Relaxed surfaces of Pd2Ni (Pnma)

Miller indices refer to the conventional cell with roughly a = 5.4 Å, b = 3.8 Å, c = 8.1 Å. A slab's termination, or an adsorbate's site, needn't be the most stable one. Unless it was free, the lattice is the bulk crystal's, which may come from another functional.

A (013) slab (20 Ni and 40 Pd atoms, net moment 33.4 μB), relaxed in r2SCAN:
60
Lattice="5.3761 0 0 0 14.0801 0 0 0 23.216" pbc="T T F"
Pd 0.759 3.672 7.192
Pd 2.124 6.024 7.2
Pd 1.929 10.712 7.192
Pd 0.564 13.064 7.2
Ni 1.995 1.347 7.302
Pd 4.595 1.404 7.257
Ni 3.413 3.719 7.335
Pd 4.837 6.099 7.287
Ni 0.693 8.387 7.302
Pd 3.469 8.444 7.257
Ni 4.651 10.759 7.335
Pd 3.227 13.139 7.287
Ni 0.749 5.19 9.334
Ni 1.939 12.23 9.334
Pd 0.744 0.528 9.427
Ni 3.422 0.559 9.392
Pd 2.158 2.856 9.365
Pd 1.944 7.568 9.427
Ni 4.642 7.599 9.392
Pd 0.53 9.896 9.365
Pd 4.856 2.944 9.505
Pd 3.455 5.277 9.504
Pd 3.208 9.984 9.505
Pd 4.609 12.317 9.504
Pd 0.469 6.642 11.462
Pd 2.219 13.682 11.462
Ni 0.74 2.019 11.589
Pd 3.458 2.038 11.612
Pd 1.918 4.367 11.604
Ni 4.637 4.386 11.627
Ni 1.949 9.059 11.589
Pd 4.606 9.078 11.612
Pd 0.77 11.407 11.604
Ni 3.428 11.426 11.627
Pd 3.158 6.803 11.753
Pd 4.907 13.843 11.753
Pd 1.921 1.129 13.712
Pd 0.52 3.461 13.711
Pd 0.767 8.169 13.712
Pd 2.168 10.501 13.711
Ni 1.954 5.847 13.824
Pd 4.632 5.878 13.789
Ni 0.734 12.887 13.824
Pd 3.432 12.918 13.789
Ni 4.627 1.216 13.882
Pd 3.218 3.55 13.851
Ni 3.437 8.256 13.882
Pd 4.846 10.59 13.851
Pd 0.539 0.307 15.929
Ni 1.963 2.686 15.881
Ni 3.381 5.059 15.914
Pd 2.149 7.347 15.929
Ni 0.725 9.726 15.881
Ni 4.683 12.099 15.914
Pd 3.252 0.382 16.016
Pd 4.617 2.733 16.024
Pd 0.781 5.001 15.959
Pd 4.812 7.422 16.016
Pd 3.447 9.773 16.024
Pd 1.907 12.041 15.959

A (210) slab (20 Ni and 40 Pd atoms, net moment 34.3 μB), relaxed in r2SCAN:
60
Lattice="7.9349 0 0 0 9.4356 0 0 0 23.387" pbc="T T F"
Pd 1.867 3.544 7.163
Pd 2.1 8.262 7.163
Pd 0.652 1.113 7.25
Ni 3.295 1.125 7.338
Ni 0.673 5.842 7.338
Pd 3.316 5.831 7.25
Pd 5.831 1.02 7.352
Pd 4.576 3.387 7.372
Ni 7.23 3.424 7.423
Pd 6.072 5.738 7.352
Ni 4.672 8.142 7.423
Pd 7.327 8.104 7.372
Pd 2.06 2.013 9.391
Ni 3.294 4.315 9.407
Pd 1.907 6.731 9.391
Ni 0.674 9.033 9.407
Ni 4.671 1.898 9.507
Pd 0.647 4.333 9.467
Ni 7.231 6.616 9.507
Pd 3.32 9.05 9.467
Pd 7.301 1.887 9.553
Pd 5.884 4.241 9.602
Pd 4.601 6.605 9.553
Pd 6.018 8.959 9.602
Pd 1.853 0.49 11.581
Pd 3.358 2.814 11.597
Pd 2.114 5.208 11.581
Pd 0.609 7.532 11.597
Ni 7.242 0.384 11.729
Ni 0.693 2.803 11.658
Ni 4.661 5.101 11.729
Ni 3.274 7.52 11.658
Pd 4.577 0.372 11.79
Pd 6.082 2.696 11.806
Pd 7.326 5.09 11.79
Pd 5.821 7.414 11.806
Pd 0.634 1.299 13.834
Pd 1.917 3.663 13.785
Pd 3.334 6.017 13.834
Pd 2.051 8.381 13.785
Ni 3.264 1.288 13.88
Pd 4.615 3.571 13.92
Ni 0.703 6.006 13.88
Pd 7.288 8.289 13.92
Pd 5.875 1.173 13.996
Ni 7.261 3.589 13.98
Pd 6.028 5.891 13.996
Ni 4.641 8.307 13.98
Ni 4.64 2.062 16.049
Pd 2.104 2.166 16.035
Pd 0.608 4.517 16.015
Ni 3.263 4.48 15.964
Ni 7.262 6.779 16.049
Pd 1.863 6.884 16.035
Ni 0.705 9.198 15.964
Pd 3.359 9.235 16.015
Pd 7.283 2.073 16.137
Pd 4.619 6.791 16.137
Pd 5.834 4.36 16.224
Pd 6.068 9.078 16.224

A (012) slab (16 Ni and 32 Pd atoms, net moment 26.7 μB), relaxed in r2SCAN:
48
Lattice="5.3761 0 0 0 11.0946 0 0 0 24.9772" pbc="T T F"
Pd 4.583 8.422 7.326
Ni 2.014 8.228 7.41
Pd 0.593 6.052 7.651
Pd 3.277 6.084 7.703
Pd 1.947 3.772 8.076
Ni 4.679 3.841 8.194
Ni 0.716 1.556 8.603
Pd 3.497 1.593 8.555
Pd 2.201 10.317 8.83
Pd 4.921 10.457 9.053
Ni 3.412 8.039 9.52
Pd 0.739 8.051 9.546
Ni 1.959 5.696 9.907
Pd 4.626 5.781 10.036
Pd 0.548 3.383 10.368
Pd 3.22 3.502 10.485
Pd 1.946 1.098 10.831
Ni 4.634 1.171 10.841
Ni 0.768 9.92 11.294
Pd 3.461 9.959 11.332
Pd 2.191 7.56 11.734
Pd 4.878 7.726 11.926
Pd 0.77 5.324 12.249
Ni 3.417 5.359 12.272
Ni 1.96 3.026 12.705
Pd 4.606 3.06 12.728
Pd 0.498 0.659 13.052
Pd 3.185 0.825 13.243
Pd 1.915 9.52 13.646
Ni 4.608 9.559 13.684
Ni 0.742 7.213 14.136
Pd 3.43 7.286 14.146
Pd 2.156 4.883 14.493
Pd 4.829 5.002 14.609
Pd 0.75 2.604 14.941
Ni 3.417 2.689 15.07
Pd 4.637 0.334 15.432
Ni 1.964 0.346 15.457
Pd 0.455 9.022 15.924
Pd 3.175 9.163 16.147
Pd 1.879 6.792 16.422
Ni 4.66 6.829 16.374
Ni 0.697 4.544 16.784
Pd 3.429 4.613 16.901
Pd 2.099 2.301 17.274
Pd 4.783 2.333 17.326
Ni 3.362 0.157 17.567
Pd 0.793 11.058 17.651

A (101) slab (12 Ni and 24 Pd atoms, net moment 19.7 μB), relaxed in r2SCAN:
36
Lattice="3.8771 0 0 0 9.5846 0 0 0 27.0578" pbc="T T F"
Pd 0.969 9.043 7.323
Pd 2.908 1.335 7.627
Pd 0.969 3.383 7.872
Ni 2.908 4.944 8.285
Pd 0.969 6.58 8.343
Ni 2.908 8.639 8.84
Ni 0.969 1.056 9.286
Pd 2.908 2.955 9.746
Ni 0.969 4.651 10.121
Pd 2.908 6.428 10.319
Pd 0.969 8.314 10.495
Pd 2.908 0.556 11.023
Pd 0.969 2.434 11.615
Pd 2.908 4.294 12.077
Pd 0.969 6.228 12.279
Ni 2.908 7.97 12.505
Pd 0.969 0.022 12.886
Ni 2.908 1.997 13.298
Ni 0.969 4.034 13.76
Pd 2.908 6.009 14.172
Ni 0.969 7.646 14.553
Pd 2.908 9.388 14.779
Pd 0.969 1.737 14.981
Pd 2.908 3.597 15.442
Pd 0.969 5.475 16.035
Pd 2.908 7.302 16.563
Pd 0.969 9.188 16.739
Ni 2.908 1.38 16.937
Pd 0.969 3.076 17.312
Ni 2.908 4.975 17.772
Ni 0.969 6.976 18.218
Pd 2.908 9.036 18.715
Ni 0.969 1.087 18.773
Pd 2.908 2.648 19.186
Pd 0.969 4.696 19.431
Pd 2.908 6.572 19.735
